Relaxed structures: CuAl with Fe on 2 of 10 Cu sites

The cell and atoms relaxed within their starting symmetry. The learned potential PET-MAD chose the sites of any additives.

The crystal (Al10Cu8Fe2), relaxed in r2SCAN:
{"group": "P-1", "cell": {"a": 6.223, "b": 6.376, "c": 8.093, "alpha": 71.49, "beta": 70.95, "gamma": 65.18}, "sites": [["Al", "1e", 0.5, 0.5, 0], ["Al", "1h", 0.5, 0.5, 0.5], ["Al", "2i", 0.0024, 0.7329, 0.5584], ["Al", "2i", 0.0054, 0.7559, 0.068], ["Al", "2i", 0.4515, 0.8466, 0.1718], ["Al", "2i", 0.4741, 0.8485, 0.6724], ["Cu", "2i", 0.0062, 0.9946, 0.7454], ["Cu", "2i", 0.224, 0.2819, 0.1212], ["Cu", "2i", 0.2367, 0.2717, 0.625], ["Cu", "2i", 0.237, 0.5567, 0.8017], ["Fe", "2i", 0.2535, 0.551, 0.2987]]}
